Relaxed point defects in Cu2HgGeS4 (Pmn21)

Each is one defect in a periodic cell, named by the atoms that it adds and removes. Nearby atoms may have rearranged, and its site needn't be the most stable one. Unless it was free, the lattice is the bulk crystal's, which may come from another functional.

One interstitial N atom (Cu16Ge8Hg8NS32, charge -1), loosely relaxed in r2SCAN:
65
Lattice="7.7042 6.544 -6.3155 7.7042 -6.544 -6.3155 -7.7042 6.544 -6.3155" pbc="T T T"
Ge 3.955 8.671 -15.76
Cu 5.765 5.41 -15.717
S 3.845 4.274 -15.175
S 5.7 7.573 -14.883
S 7.707 4.64 -14.811
Cu 2.048 0.786 -12.591
Cu 13.381 0.921 -12.627
Cu 5.768 1.153 -12.625
Cu 9.608 1.164 -12.608
Hg 3.643 4.25 -12.627
Ge 7.683 4.435 -12.569
Cu 5.897 7.671 -12.601
Cu 1.971 7.761 -12.626
Ge 0.007 10.928 -12.586
S 0.012 1.746 -12.078
S -0.015 8.742 -12.076
S 7.69 2.25 -12.024
S 5.896 5.498 -11.764
S 3.814 1.878 -11.684
S 11.569 1.893 -11.689
S 1.734 5.658 -11.713
S 3.926 8.405 -11.662
Hg 0.069 2.339 -9.67
Cu 5.644 -1.017 -9.563
Cu 9.794 -1.026 -9.575
Hg 7.732 2.245 -9.461
Cu 5.79 5.416 -9.484
Hg 0.028 8.839 -9.53
Cu 1.948 -1.136 -9.385
Ge 3.786 2.126 -9.435
Cu -1.875 5.458 -9.447
Cu 1.898 5.484 -9.429
Ge -3.849 8.622 -9.411
Ge 3.895 8.637 -9.422
S 3.886 -2.259 -8.868
S -3.806 4.319 -8.932
S 3.824 4.323 -8.922
S 7.719 -1.321 -8.729
S 5.573 1.102 -8.591
S 9.881 1.095 -8.589
S 5.639 7.534 -8.572
S -2.031 7.589 -8.587
S 2.084 7.612 -8.57
S 2.074 1.01 -8.52
S 0.014 4.607 -8.498
S 7.713 4.643 -8.512
N 8.063 -3.564 -6.785
Ge 7.719 -1.8 -6.551
Hg -3.761 4.178 -6.404
Hg 3.849 4.2 -6.383
Hg 3.89 -2.263 -6.318
Cu 5.731 1.147 -6.306
Cu 1.821 1.146 -6.247
Ge 0.017 4.425 -6.246
S 0 2.31 -5.497
S 1.818 5.55 -5.504
S -1.782 5.551 -5.495
S 1.764 -1.028 -5.429
S 5.938 -0.993 -5.425
S -5.861 5.278 -5.352
S 5.913 5.381 -5.37
S 3.806 1.871 -5.341
Cu 1.94 -1.136 -3.163
Hg 0.054 2.575 -2.81
S 2.135 0.947 -2.245

One interstitial N atom (Cu16Ge8Hg8NS32, charge +1), loosely relaxed in r2SCAN:
65
Lattice="7.7042 6.544 -6.3155 7.7042 -6.544 -6.3155 -7.7042 6.544 -6.3155" pbc="T T T"
Cu 5.78 5.389 -15.743
Ge 3.873 8.649 -15.747
S 3.852 4.267 -15.195
S 7.743 4.667 -14.844
S 5.587 7.52 -14.85
N 0.365 2.731 -12.853
Ge 0.176 4.619 -12.768
Cu 13.227 0.843 -12.669
Cu 1.766 1.145 -12.613
Cu 5.738 1.201 -12.632
Cu 9.624 1.151 -12.647
Hg 3.945 4.3 -12.647
Ge 7.744 4.451 -12.602
Cu 1.981 7.74 -12.647
Cu 5.851 7.721 -12.573
Ge 0 10.97 -12.607
S 7.698 2.266 -12.053
S 0.05 8.795 -12.055
S -0.286 1.708 -11.803
S 1.884 5.614 -11.755
S 3.776 1.915 -11.682
S 11.538 1.945 -11.694
S 5.987 5.56 -11.743
S 3.899 8.493 -11.687
Cu 1.984 -1.096 -9.478
Cu 9.725 -1.071 -9.52
Cu 5.744 -1.026 -9.523
Hg 7.693 2.291 -9.504
Cu -1.877 5.44 -9.471
Cu 5.786 5.412 -9.476
Cu 1.96 5.481 -9.458
Hg -0.023 8.843 -9.506
Ge 3.826 2.128 -9.437
Ge -3.842 8.629 -9.435
Ge 3.856 8.677 -9.447
Hg -0.036 2.325 -9.34
S 3.892 -2.221 -8.904
S -3.809 4.3 -8.922
S 3.852 4.312 -8.898
S 7.726 -1.665 -8.668
S 2.085 1.018 -8.56
S 5.606 1.067 -8.584
S 9.785 1.054 -8.607
S 5.61 7.548 -8.602
S -2.067 7.562 -8.585
S 2.073 7.609 -8.601
S 0.042 4.68 -8.506
S 7.718 4.669 -8.527
Hg 3.926 -2.199 -6.362
Hg 3.755 4.135 -6.368
Hg -3.777 4.298 -6.378
Cu 1.912 1.139 -6.287
Cu 5.852 1.088 -6.298
Ge 0.015 4.468 -6.252
S 0.043 2.304 -5.637
S -1.762 5.6 -5.468
S 1.813 5.559 -5.469
S 6.057 -1.074 -5.444
S 1.812 -1.017 -5.434
S 3.898 1.809 -5.354
S 5.865 5.335 -5.388
S -5.904 5.514 -5.44
Cu 1.956 -1.144 -3.164
Hg 0.015 2.396 -3.004
S 2.093 0.973 -2.281

One interstitial N atom (Cu16Ge8Hg8NS32, charge -2, atomic moments summing to 0.8 μB), loosely relaxed in r2SCAN:
65
Lattice="7.7042 6.544 -6.3155 7.7042 -6.544 -6.3155 -7.7042 6.544 -6.3155" pbc="T T T"
Cu 5.767 5.406 -15.802
S 3.843 4.325 -15.166
S 7.66 4.541 -14.886
S 5.656 7.56 -14.95
Cu 9.685 1.09 -12.705
Cu 13.464 1.145 -12.692
Cu 1.939 1.188 -12.674
Cu 1.896 7.703 -12.701
Cu 5.795 7.657 -12.657
Cu 5.829 1.125 -12.627
Hg 3.696 4.176 -12.566
Ge 7.695 4.411 -12.63
Ge 0.001 11.016 -12.623
S -0.03 2.269 -12.239
S 7.764 2.24 -12.088
S -0.017 8.83 -12.069
S 11.572 1.982 -11.768
S 5.919 5.509 -11.822
S 1.723 5.61 -11.809
S 3.853 8.434 -11.766
S 5.911 -0.98 -11.676
S 3.894 1.834 -11.708
N 1.78 3.098 -9.824
Cu 5.967 5.457 -9.554
Cu 1.808 -1.167 -9.541
Cu 9.657 -1.077 -9.471
Ge 11.584 2.136 -9.525
Ge 3.391 2.187 -9.464
Hg 7.557 2.166 -9.486
Cu -1.998 5.467 -9.545
Ge 3.904 8.553 -9.508
Ge -3.844 8.706 -9.455
Hg 0.111 8.676 -9.498
Cu 5.678 -1.061 -9.398
Cu 1.981 4.939 -9.371
Hg 0.019 2.124 -9.295
S 3.806 -2.375 -8.969
S -3.813 4.294 -8.888
S 4.132 4.35 -8.838
S 5.547 1.097 -8.652
S 2.162 7.393 -8.668
S 5.715 7.556 -8.666
S 7.685 -1.78 -8.572
S 9.838 1.071 -8.649
S -2.099 7.61 -8.602
S 7.812 4.621 -8.545
S -0.091 5.029 -8.419
S 2.535 0.504 -8.245
Hg 3.839 -2.104 -6.436
Cu 5.763 1.175 -6.395
Hg 3.857 4.261 -6.37
Ge 7.702 -2.114 -6.329
Hg -3.831 4.315 -6.305
Ge -0.023 4.546 -6.286
Cu 1.789 1.145 -6.234
S -0.036 2.335 -5.756
S 5.937 -0.976 -5.48
S -5.938 5.574 -5.457
S 1.726 -1.033 -5.394
S 3.834 1.913 -5.362
S 1.797 5.546 -5.415
S 5.941 5.569 -5.446
Hg 0.048 2.407 -3.182
Cu 2.006 -1.101 -3.144
S 2.087 1.05 -2.324

One interstitial N atom (Cu16Ge8Hg8NS32, atomic moments summing to 0.8 μB), loosely relaxed in r2SCAN:
65
Lattice="7.7042 6.544 -6.3155 7.7042 -6.544 -6.3155 -7.7042 6.544 -6.3155" pbc="T T T"
Ge 3.923 8.665 -15.752
Cu 5.761 5.397 -15.725
S 3.834 4.275 -15.184
S 5.646 7.543 -14.86
S 7.708 4.644 -14.819
Cu 2.024 0.826 -12.622
Cu 13.377 0.856 -12.642
Cu 5.76 1.201 -12.62
Cu 9.668 1.186 -12.618
Hg 3.809 4.308 -12.636
Ge 7.709 4.435 -12.581
Cu 1.976 7.739 -12.633
Cu 5.885 7.686 -12.584
Ge 0.007 10.917 -12.598
S 0.007 8.74 -12.067
S -0.01 1.717 -11.977
S 7.716 2.252 -12.036
S 3.796 1.915 -11.69
S 11.619 1.919 -11.689
S 5.941 5.523 -11.743
S 1.789 5.616 -11.73
S 3.917 8.423 -11.669
Cu 5.657 -1.014 -9.569
Cu 9.757 -1.032 -9.546
Hg 0.001 2.31 -9.524
Hg 7.712 2.261 -9.481
Cu 5.787 5.407 -9.47
Hg 0.014 8.836 -9.521
Cu 1.95 -1.138 -9.404
Ge 3.801 2.128 -9.438
Cu -1.882 5.461 -9.445
Cu 1.916 5.492 -9.437
Ge -3.847 8.632 -9.426
Ge 3.886 8.65 -9.429
S 3.883 -2.251 -8.877
S -3.812 4.312 -8.923
S 3.828 4.319 -8.915
S 7.699 -1.461 -8.708
S 5.583 1.087 -8.594
S 9.841 1.087 -8.596
S 5.648 7.541 -8.596
S -2.05 7.588 -8.582
S 2.087 7.613 -8.577
S 2.074 1.011 -8.548
S 0.021 4.632 -8.512
S 7.718 4.647 -8.517
N 7.927 -3.636 -6.694
Ge 7.748 -1.809 -6.504
Hg -3.751 4.206 -6.388
Hg 3.791 4.198 -6.379
Hg 3.866 -2.235 -6.336
Cu 5.765 1.125 -6.309
Cu 1.856 1.161 -6.273
Ge 0.014 4.451 -6.257
S 0.015 2.318 -5.561
S -1.778 5.585 -5.499
S 1.805 5.575 -5.484
S 1.772 -1.007 -5.431
S 5.957 -1.009 -5.422
S 3.837 1.865 -5.354
S -5.881 5.323 -5.367
S 5.909 5.354 -5.372
Cu 1.944 -1.137 -3.165
Hg 0.05 2.522 -2.893
S 2.108 0.969 -2.27

One interstitial Ni atom (Cu16Ge8Hg8NiS32, charge +2, atomic moments summing to 1.8 μB), loosely relaxed in r2SCAN:
65
Lattice="7.7042 6.544 -6.3155 7.7042 -6.544 -6.3155 -7.7042 6.544 -6.3155" pbc="T T T"
Ni 7.717 6.02 -16.64
Cu 5.602 5.44 -15.643
S 3.77 4.282 -15.182
S 7.716 4.559 -14.91
S 5.639 7.602 -14.895
Cu 1.925 7.646 -12.653
Cu 1.948 1.117 -12.631
Cu 13.502 1.116 -12.625
Cu 5.804 1.16 -12.632
Cu 9.637 1.16 -12.629
Hg 3.84 4.298 -12.623
Ge 0.011 4.477 -12.611
Ge 7.717 4.531 -12.594
Cu 5.79 7.701 -12.61
S 0.019 2.292 -12.069
S 7.718 2.326 -12.137
S 0.015 8.793 -12.105
S 5.927 5.574 -11.762
S 3.864 1.916 -11.703
S 11.578 1.914 -11.706
S 1.778 5.553 -11.741
S 3.83 8.446 -11.695
Hg 7.72 2.25 -9.585
Hg 0.014 8.664 -9.57
Cu 5.824 -1.059 -9.472
Cu 9.611 -1.068 -9.469
Ge 3.888 2.118 -9.465
Ge 11.547 2.115 -9.468
Hg 0.014 2.361 -9.52
Cu 1.946 5.449 -9.461
Cu -1.929 5.45 -9.463
Cu 5.773 5.458 -9.479
Ge 3.875 8.65 -9.445
Ge -3.85 8.65 -9.449
Cu 2.128 -1.103 -9.328
S 3.961 -2.261 -8.866
S -3.852 4.3 -8.891
S 3.876 4.303 -8.893
S 5.654 1.047 -8.606
S 9.782 1.042 -8.61
S 2.092 1.059 -8.579
S 7.717 4.641 -8.629
S -2.08 7.571 -8.594
S 2.105 7.57 -8.591
S 5.641 7.565 -8.594
S 7.715 -1.886 -8.537
S 0.009 4.682 -8.536
Hg -3.595 4.181 -6.382
Hg 3.61 4.179 -6.385
Ge 7.716 4.392 -6.413
Hg 3.887 -2.247 -6.309
Cu 5.806 1.107 -6.331
Cu 1.933 1.151 -6.297
Ge 0.011 4.477 -6.289
S 0.01 2.295 -5.731
S 1.802 -0.971 -5.445
S 5.949 -0.992 -5.426
S 3.894 1.9 -5.382
S -5.98 5.544 -5.445
S 6.005 5.54 -5.445
S -1.738 5.603 -5.423
S 1.76 5.603 -5.421
Cu 1.959 -1.085 -3.163
Hg 0.01 2.297 -3.174
S 2.088 1.022 -2.282

One interstitial Ni atom (Cu16Ge8Hg8NiS32), relaxed in r2SCAN:
65
Lattice="7.7042 6.544 -6.3155 7.7042 -6.544 -6.3155 -7.7042 6.544 -6.3155" pbc="T T T"
Cu 5.772 5.459 -15.772
Ge 3.882 8.639 -15.759
S 3.862 4.296 -15.224
S 5.668 7.583 -14.927
S 7.672 4.597 -14.848
Cu 1.846 1.252 -12.816
Cu 5.833 1.047 -12.685
Hg 3.765 4.264 -12.665
Cu 5.753 7.624 -12.65
Cu 9.608 1.096 -12.622
Cu 13.439 1.099 -12.647
Ge 7.678 4.409 -12.601
Cu 1.907 7.654 -12.633
Ge 0.007 11.008 -12.583
S -0.074 2.293 -12.12
S 7.691 2.229 -12.043
S 0.005 8.814 -12.049
S 3.917 1.89 -11.803
S 5.906 5.505 -11.77
S 11.535 1.886 -11.688
S 1.737 5.543 -11.735
S 3.837 8.438 -11.705
Ni 2.418 0.978 -10.491
Cu 5.772 -1.088 -9.477
Cu 9.653 -1.103 -9.489
Hg 0.166 2.195 -9.539
Hg 7.781 2.302 -9.5
Cu -1.926 5.405 -9.476
Cu 1.918 5.417 -9.453
Cu 5.783 5.43 -9.495
Ge 3.857 8.623 -9.459
Ge -3.827 8.66 -9.46
Hg 0.027 8.779 -9.511
Cu 1.925 -1.227 -9.402
Ge 3.927 2.116 -9.369
S 3.884 -2.288 -8.891
S -3.842 4.278 -8.879
S 3.868 4.303 -8.889
S 7.714 -1.854 -8.552
S 5.706 1.029 -8.581
S 9.817 1.008 -8.589
S -2.067 7.538 -8.633
S 2.093 7.541 -8.584
S 5.625 7.54 -8.607
S -0.007 4.596 -8.55
S 7.699 4.663 -8.516
S 2.111 0.888 -8.344
Hg 3.852 -2.288 -6.347
Ge 7.676 -2.068 -6.309
Cu 5.794 1.122 -6.305
Hg -3.841 4.28 -6.33
Hg 3.875 4.287 -6.336
Ge 0.005 4.415 -6.305
Cu 1.842 1.074 -6.058
S -0.058 2.246 -5.708
S 1.758 -1.094 -5.399
S 5.909 -1.002 -5.439
S 3.855 1.908 -5.383
S -1.754 5.515 -5.442
S 1.771 5.512 -5.449
S 5.938 5.545 -5.42
S -5.909 5.584 -5.413
Hg -0.042 2.324 -3.168
Cu 1.94 -1.168 -3.131
S 2.074 1.013 -2.381

One interstitial Ni atom (Cu16Ge8Hg8NiS32, charge +1, atomic moments summing to 1 μB), relaxed in r2SCAN:
65
Lattice="7.7042 6.544 -6.3155 7.7042 -6.544 -6.3155 -7.7042 6.544 -6.3155" pbc="T T T"
Cu 5.763 5.445 -15.789
Ge 3.853 8.653 -15.764
S 3.855 4.252 -15.275
S 7.679 4.653 -14.85
S 5.628 7.575 -14.91
Hg 3.854 3.855 -12.783
Cu 1.892 1.066 -12.638
Cu 5.818 1.067 -12.637
Cu 9.616 1.125 -12.588
Cu 13.506 1.129 -12.586
Ge 0.046 4.437 -12.612
Ge 7.661 4.437 -12.612
Cu 1.892 7.742 -12.627
Cu 5.815 7.743 -12.628
Ge -0.021 10.99 -12.601
S 0.031 2.257 -12.039
S 7.68 2.255 -12.041
Ni 3.853 6.237 -12.015
S -0.026 8.814 -12.035
S 11.559 1.909 -11.687
S 3.854 1.71 -11.649
S 1.748 5.656 -11.648
S 5.959 5.655 -11.648
S 3.854 8.496 -11.648
Cu 9.65 -1.101 -9.472
Hg 0.014 2.288 -9.497
Hg 7.696 2.287 -9.497
Cu -1.91 5.419 -9.481
Hg -0.008 8.813 -9.48
Cu 1.921 -1.114 -9.445
Cu 5.787 -1.112 -9.445
Ge 3.853 2.085 -9.405
Cu 1.955 5.463 -9.401
Cu 5.753 5.465 -9.401
Ge 3.854 8.675 -9.373
S 3.854 -2.226 -8.87
S -3.849 4.301 -8.928
S 3.854 4.277 -8.891
S 2.07 1.009 -8.581
S 5.638 1.01 -8.581
S 9.784 1.029 -8.594
S -2.081 7.541 -8.603
S 7.732 -1.892 -8.535
S 0.013 4.653 -8.523
S 7.695 4.652 -8.523
S 2.079 7.59 -8.548
S 5.63 7.591 -8.546
Hg -3.85 4.426 -6.419
Hg 3.852 -2.246 -6.314
Cu 1.913 1.077 -6.305
Cu 5.796 1.078 -6.305
Hg 3.855 4.249 -6.335
Ge 0.024 4.446 -6.285
S 0.031 2.27 -5.72
S 1.732 -1.031 -5.434
S 5.975 -1.032 -5.435
S 3.854 1.858 -5.416
S -5.949 5.498 -5.408
S -1.751 5.499 -5.408
S 1.789 5.537 -5.432
S 5.92 5.538 -5.432
Cu 1.915 -1.127 -3.165
Ge 3.853 2.063 -3.18
Hg 0.013 2.268 -3.165
S 2.085 0.996 -2.287

One interstitial C atom (CCu16Ge8Hg8S32, charge +2), loosely relaxed in r2SCAN:
65
Lattice="7.7042 6.544 -6.3155 7.7042 -6.544 -6.3155 -7.7042 6.544 -6.3155" pbc="T T T"
Cu 5.789 5.39 -15.817
S 3.864 4.281 -15.208
S 7.73 4.684 -14.859
S 5.537 7.494 -14.883
Cu 13.147 0.843 -12.695
Cu 5.745 1.178 -12.672
Cu 9.604 1.168 -12.681
Hg 3.959 4.311 -12.657
Ge 0.201 4.616 -12.731
Cu 1.968 7.808 -12.682
Cu 1.762 1.216 -12.571
Ge 7.747 4.463 -12.616
Cu 5.852 7.706 -12.598
C 0.537 2.71 -12.343
S 7.683 2.279 -12.084
S 0.029 8.822 -12.061
S 1.906 5.672 -11.8
S -0.383 1.618 -11.651
S 3.813 1.912 -11.699
S 11.494 1.984 -11.708
S 5.992 5.566 -11.748
S 3.903 8.496 -11.709
Cu 1.958 -1.154 -9.524
Cu 9.704 -1.084 -9.51
Cu 5.782 -1.044 -9.5
Ge 3.859 2.127 -9.45
Ge 11.537 2.139 -9.457
Hg 7.691 2.308 -9.548
Cu -1.862 5.45 -9.509
Cu 5.774 5.41 -9.483
Cu 1.957 5.478 -9.519
Ge 3.857 8.684 -9.47
Hg -0.004 8.863 -9.512
Ge -3.841 8.649 -9.439
S 3.894 -2.223 -8.926
Hg -0.016 2.197 -8.88
S -3.796 4.323 -8.932
S 3.846 4.306 -8.911
S 7.74 -1.802 -8.64
S 2.141 0.955 -8.58
S 5.633 1.06 -8.592
S 9.768 1.056 -8.628
S 0.049 4.671 -8.55
S 7.718 4.674 -8.554
S -2.064 7.57 -8.613
S 2.083 7.604 -8.625
S 5.621 7.556 -8.616
Hg 3.918 -2.176 -6.392
Hg 3.704 4.122 -6.389
Hg -3.76 4.301 -6.392
Cu 1.919 1.132 -6.289
Cu 5.84 1.088 -6.301
Ge 7.715 4.436 -6.325
Ge 0.026 4.518 -6.27
S 0.038 2.33 -5.676
S 6.063 -1.058 -5.467
S -5.89 5.517 -5.481
S -1.753 5.601 -5.452
S 1.819 5.589 -5.465
S 1.815 -1.004 -5.439
S 3.891 1.822 -5.359
S 5.859 5.357 -5.447
Cu 1.954 -1.132 -3.158
Hg 0.014 2.31 -3.106
S 2.077 1.008 -2.257

One interstitial C atom (CCu16Ge8Hg8S32, charge +4), loosely relaxed in r2SCAN:
65
Lattice="7.7042 6.544 -6.3155 7.7042 -6.544 -6.3155 -7.7042 6.544 -6.3155" pbc="T T T"
Cu 5.825 5.458 -15.814
S 3.908 4.324 -15.266
S 5.596 7.551 -14.893
S 7.629 4.581 -14.738
Hg 3.812 4.58 -12.76
Cu 5.904 1.141 -12.704
Cu 9.66 1.139 -12.611
Cu 13.539 1.174 -12.597
Cu 2.039 1.309 -12.581
Cu 1.837 7.73 -12.586
Cu 5.716 7.666 -12.622
Ge 7.643 4.438 -12.505
S 0.016 2.379 -12.105
S -0.111 8.785 -12.08
S 7.755 2.251 -12.008
S 4.057 2.137 -11.928
S 11.58 1.917 -11.696
S 1.741 5.61 -11.746
S 5.92 5.582 -11.682
S 3.793 8.431 -11.675
S 1.745 11.546 -11.258
C 1.894 0.135 -11.094
Ge 3.936 2.188 -9.701
Hg -0.408 2.518 -9.627
Cu 9.699 -1.097 -9.461
Cu 5.884 -1.03 -9.49
S 2.106 0.623 -9.466
Ge 11.511 2.086 -9.453
Hg 7.704 2.188 -9.479
Cu -1.912 5.404 -9.483
Cu 1.979 5.482 -9.478
Hg 0.008 8.761 -9.524
Cu 5.764 5.38 -9.417
Ge 3.903 8.592 -9.416
Ge -3.826 8.664 -9.429
S -3.84 4.288 -8.883
S 3.811 4.272 -8.907
S 4.117 -2.337 -8.818
Cu 2.067 -1.6 -8.746
S 7.768 -1.873 -8.6
S 5.527 1.04 -8.619
S 7.721 4.62 -8.561
S -2.064 7.539 -8.637
S 5.652 7.494 -8.564
S 2.094 7.586 -8.575
S 9.77 1.009 -8.549
S 0.06 4.714 -8.544
Ge 7.688 -1.982 -6.358
Cu 5.674 1.139 -6.35
Hg -3.419 4.092 -6.425
Ge 7.617 4.401 -6.352
Hg 3.847 -2.23 -6.259
Hg 3.885 4.301 -6.341
Ge 0.075 4.505 -6.292
S -0.098 2.309 -5.763
Cu 1.748 1.149 -5.661
S 5.924 -0.947 -5.452
S 1.762 -1.045 -5.355
S 3.794 1.935 -5.365
S -1.705 5.61 -5.438
S 1.837 5.564 -5.429
S 5.964 5.589 -5.442
Hg -0.046 2.258 -3.169
Cu 1.958 -1.075 -3.055
S 2.081 1.068 -2.203

One interstitial C atom (CCu16Ge8Hg8S32), loosely relaxed in r2SCAN:
65
Lattice="7.7042 6.544 -6.3155 7.7042 -6.544 -6.3155 -7.7042 6.544 -6.3155" pbc="T T T"
Cu 5.757 5.455 -15.742
Ge 3.9 8.618 -15.714
S 3.859 4.281 -15.184
S 5.68 7.584 -14.868
S 7.687 4.648 -14.837
Cu 2.382 0.684 -12.822
Cu 5.787 1.139 -12.614
Cu 9.625 1.138 -12.606
Cu 13.488 1.22 -12.556
Hg 3.75 4.347 -12.635
Ge 7.679 4.441 -12.599
Cu 1.873 7.66 -12.631
Cu 5.796 7.682 -12.594
Ge 0.011 10.989 -12.583
S -0.033 8.807 -12.064
S 7.707 2.267 -12.021
C -0.197 2.68 -11.886
S 3.856 1.942 -11.694
S 11.561 1.929 -11.667
S 5.907 5.518 -11.746
S 1.695 5.557 -11.691
S 3.81 8.368 -11.666
Hg 0.064 2.263 -9.779
Cu 5.744 -1.12 -9.458
Hg 7.708 2.294 -9.467
Cu 5.758 5.407 -9.473
Ge -3.737 8.66 -9.484
Hg 0.035 8.832 -9.517
Cu 1.937 -1.116 -9.388
Cu 9.647 -1.133 -9.436
Ge 3.81 2.095 -9.432
Cu -1.923 5.431 -9.399
Cu 1.899 5.417 -9.416
Ge 3.792 8.628 -9.428
S 3.85 -2.274 -8.864
S -3.834 4.256 -8.871
S 3.832 4.281 -8.898
S 2.023 1.044 -8.568
S 5.601 1.029 -8.606
S 9.795 1.014 -8.588
S 5.522 7.524 -8.596
S -1.994 7.582 -8.579
S 2.03 7.558 -8.563
S 7.676 -1.787 -8.454
S -0.007 4.6 -8.474
S 7.702 4.689 -8.511
S 7.926 -5.022 -6.656
Hg 3.839 4.351 -6.354
Hg 3.848 -2.207 -6.321
Cu 1.876 1.171 -6.282
Cu 5.747 1.204 -6.345
Hg -3.713 4.161 -6.335
Ge 0.008 4.451 -6.252
Ge 7.566 -2.005 -6.21
S -0.023 2.276 -5.619
S 1.743 -1.002 -5.448
S 5.838 -0.879 -5.368
S 3.837 1.972 -5.409
S -5.845 5.338 -5.354
S -1.768 5.55 -5.409
S 5.936 5.53 -5.391
S 1.767 5.557 -5.391
Cu 1.951 -1.226 -3.201
Hg 0.015 2.363 -3.065
S 2.27 0.913 -2.419

One interstitial C atom (CCu16Ge8Hg8S32, charge -2), loosely relaxed in r2SCAN:
65
Lattice="7.7042 6.544 -6.3155 7.7042 -6.544 -6.3155 -7.7042 6.544 -6.3155" pbc="T T T"
Cu 5.726 5.452 -15.781
Ge 3.865 8.561 -15.681
S 3.852 4.235 -15.183
S 5.656 7.561 -14.854
S 7.67 4.678 -14.846
Cu 2.516 0.756 -12.782
Cu 5.823 1.11 -12.632
Cu 9.504 1.058 -12.593
Cu 13.336 1.501 -12.608
Hg 3.687 4.371 -12.632
Ge 7.67 4.45 -12.609
Cu 1.822 7.677 -12.566
Cu 5.792 7.69 -12.575
Ge 0.02 11.118 -12.588
S -0.061 8.897 -12.096
S 7.678 2.28 -12.004
C -0.501 2.608 -12.046
S 13.655 -0.875 -11.724
S 3.96 1.985 -11.662
S 5.9 5.525 -11.745
S 1.677 5.561 -11.673
S 3.793 8.389 -11.66
S 11.368 1.865 -11.601
Hg 0.097 2.248 -9.998
Hg 0.065 8.872 -9.568
Cu 5.729 -1.118 -9.457
Cu 5.764 5.502 -9.461
Ge -3.699 8.606 -9.504
Cu 9.625 -1.161 -9.401
Cu 1.94 -1.11 -9.393
Ge 3.822 2.118 -9.412
Hg 7.732 2.32 -9.443
Cu -1.894 5.409 -9.378
Cu 1.89 5.401 -9.403
Ge 3.772 8.631 -9.419
S -3.823 4.207 -8.888
S 3.849 4.307 -8.881
S 3.829 -2.27 -8.836
S 5.603 1.032 -8.596
S 1.994 1.078 -8.603
S -1.918 7.583 -8.595
S 1.995 7.558 -8.553
S 9.753 0.986 -8.528
S 7.708 4.728 -8.533
S 5.47 7.568 -8.542
S 7.642 -1.773 -8.432
S 0 4.533 -8.448
S 8.169 -4.985 -6.742
Hg -3.71 4.184 -6.362
Hg 3.986 -2.327 -6.277
Cu 1.842 1.15 -6.31
Cu 5.737 1.221 -6.334
Hg 3.933 4.412 -6.315
Ge 7.533 -2.103 -6.191
Ge 0.007 4.403 -6.234
S 1.773 -1.035 -5.517
S -0.027 2.259 -5.53
S 5.851 -0.861 -5.354
S 3.81 1.996 -5.434
S -5.796 5.372 -5.361
S -1.755 5.538 -5.402
S 1.757 5.496 -5.367
Cu 1.965 -1.318 -3.304
Hg 0.141 2.243 -2.93
S 2.466 0.724 -2.442

One interstitial C atom (CCu16Ge8Hg8S32, charge -1, atomic moments summing to 0.7 μB), loosely relaxed in r2SCAN:
65
Lattice="7.7042 6.544 -6.3155 7.7042 -6.544 -6.3155 -7.7042 6.544 -6.3155" pbc="T T T"
Cu 5.737 5.444 -15.76
Ge 3.897 8.592 -15.709
S 3.851 4.253 -15.183
S 5.673 7.568 -14.864
S 7.674 4.655 -14.841
Cu 2.415 0.725 -12.786
Cu 5.808 1.131 -12.621
Cu 9.592 1.12 -12.611
Cu 13.509 1.357 -12.556
Hg 3.704 4.351 -12.632
Ge 7.667 4.442 -12.604
Cu 1.858 7.656 -12.617
Cu 5.797 7.681 -12.586
Ge 0.018 11.026 -12.59
S -0.036 8.835 -12.076
S 7.703 2.27 -12.016
C -0.4 2.658 -11.936
S 11.51 1.895 -11.651
S 3.899 1.955 -11.685
S 5.896 5.516 -11.746
S 1.667 5.552 -11.688
S 3.802 8.375 -11.674
Hg 0.103 2.268 -9.875
Cu 5.73 -1.108 -9.46
Hg 7.726 2.302 -9.456
Cu 5.745 5.446 -9.467
Ge -3.721 8.627 -9.496
Hg 0.053 8.845 -9.536
Cu 1.938 -1.125 -9.385
Cu 9.637 -1.148 -9.426
Ge 3.813 2.106 -9.428
Cu -1.907 5.426 -9.39
Cu 1.888 5.404 -9.418
Ge 3.784 8.624 -9.433
S 3.843 -2.275 -8.853
S -3.825 4.23 -8.88
S 3.83 4.29 -8.889
S 2.017 1.049 -8.581
S 5.599 1.04 -8.599
S 9.787 1.002 -8.576
S 5.495 7.549 -8.572
S -1.954 7.586 -8.587
S 2.016 7.552 -8.568
S -0.006 4.574 -8.458
S 7.695 4.702 -8.525
S 7.653 -1.757 -8.442
S 8.051 -4.981 -6.692
Hg -3.718 4.172 -6.35
Hg 3.891 -2.253 -6.298
Cu 1.851 1.166 -6.294
Cu 5.744 1.228 -6.34
Hg 3.891 4.384 -6.334
Ge 7.521 -2.046 -6.197
Ge 0.007 4.434 -6.239
S -0.029 2.272 -5.567
S 1.743 -1.012 -5.474
S 5.828 -0.853 -5.36
S 3.822 1.989 -5.425
S -5.831 5.34 -5.355
S -1.77 5.546 -5.41
S 1.764 5.54 -5.385
S 5.956 5.582 -5.399
Cu 1.956 -1.285 -3.244
Hg 0.105 2.322 -2.981
S 2.366 0.814 -2.43
